Relaxed structures: CF on Bi2Te2S

In the stack, the two sheets are strained by up to about 3% to share a cell.

The stack (Bi14C38F38S7Te14), relaxed in r2SCAN+rVV10:
111
Lattice="11.2256 0 0 -5.6128 9.7216 0 0 0 27.512" pbc="T T F"
Te 0 0 7
Te 7.216 1.389 7
Te 3.207 2.778 7
Te -0.802 4.166 7
Te 6.415 5.555 7
Te 2.405 6.944 7
Te -1.604 8.333 7
Bi 4.811 0.926 8.779
Bi 0.802 2.315 8.779
Bi 8.018 3.704 8.779
Bi 4.009 5.092 8.779
Bi 0 6.481 8.779
Bi -4.009 7.87 8.779
Bi 3.207 9.259 8.779
S 2.406 0.463 10.525
S 9.621 1.852 10.525
S 5.613 3.241 10.525
S 1.604 4.629 10.525
S -2.406 6.018 10.525
S 4.811 7.406 10.525
S 0.802 8.796 10.525
Bi 0 0 12.271
Bi 7.216 1.389 12.271
Bi 3.207 2.778 12.271
Bi -0.802 4.166 12.271
Bi 6.415 5.555 12.271
Bi 2.406 6.944 12.271
Bi -1.604 8.333 12.271
Te 4.811 0.926 14.05
Te 0.802 2.315 14.049
Te 8.019 3.704 14.049
Te 4.009 5.092 14.05
Te 0 6.481 14.049
Te -4.009 7.869 14.05
Te 3.207 9.259 14.05
F 10.059 0 17.274
F 3.264 0.511 17.274
F 7.695 1.023 17.274
F 0.901 1.534 17.276
F 5.332 2.047 17.275
F -1.462 2.558 17.274
F 2.969 3.069 17.274
F 7.399 3.581 17.276
F 0.605 4.093 17.274
F 5.037 4.604 17.275
F -1.758 5.116 17.274
F 2.673 5.628 17.274
F 7.104 6.139 17.274
F 0.311 6.651 17.277
F 4.741 7.163 17.273
F -2.053 7.674 17.274
F 2.378 8.186 17.275
F -4.417 8.698 17.275
F 0.015 9.209 17.274
C 10.059 0 18.653
C 3.264 0.511 18.652
C 7.695 1.023 18.652
C 0.901 1.534 18.654
C 5.332 2.046 18.653
C -1.462 2.558 18.652
C 2.969 3.069 18.652
C 7.4 3.581 18.654
C 0.605 4.093 18.652
C 5.037 4.604 18.653
C -1.758 5.116 18.652
C 2.673 5.628 18.653
C 7.104 6.139 18.652
C 0.31 6.651 18.655
C 4.741 7.163 18.652
C -2.053 7.674 18.652
C 2.378 8.186 18.653
C -4.417 8.698 18.654
C 0.015 9.209 18.652
C 0.31 0.17 19.136
C 4.741 0.682 19.135
C 9.172 1.193 19.136
C 2.378 1.705 19.136
C 6.809 2.217 19.136
C 0.015 2.728 19.136
C 4.446 3.24 19.136
C 8.877 3.752 19.135
C 2.082 4.263 19.135
C 6.514 4.775 19.136
C -0.281 5.287 19.136
C 4.15 5.798 19.135
C -2.644 6.31 19.135
C 1.787 6.822 19.136
C 6.218 7.333 19.136
C -0.576 7.845 19.136
C 3.855 8.357 19.136
C -2.94 8.868 19.136
C 1.492 9.38 19.135
F 0.31 0.17 20.512
F 4.741 0.682 20.512
F 9.172 1.193 20.512
F 2.378 1.705 20.512
F 6.809 2.217 20.512
F 0.015 2.728 20.512
F 4.445 3.24 20.512
F 8.877 3.752 20.512
F 2.082 4.263 20.512
F 6.514 4.775 20.512
F -0.281 5.286 20.512
F 4.15 5.798 20.512
F -2.644 6.31 20.512
F 1.787 6.822 20.513
F 6.218 7.333 20.512
F -0.576 7.845 20.512
F 3.855 8.357 20.512
F -2.94 8.868 20.512
F 1.492 9.38 20.512
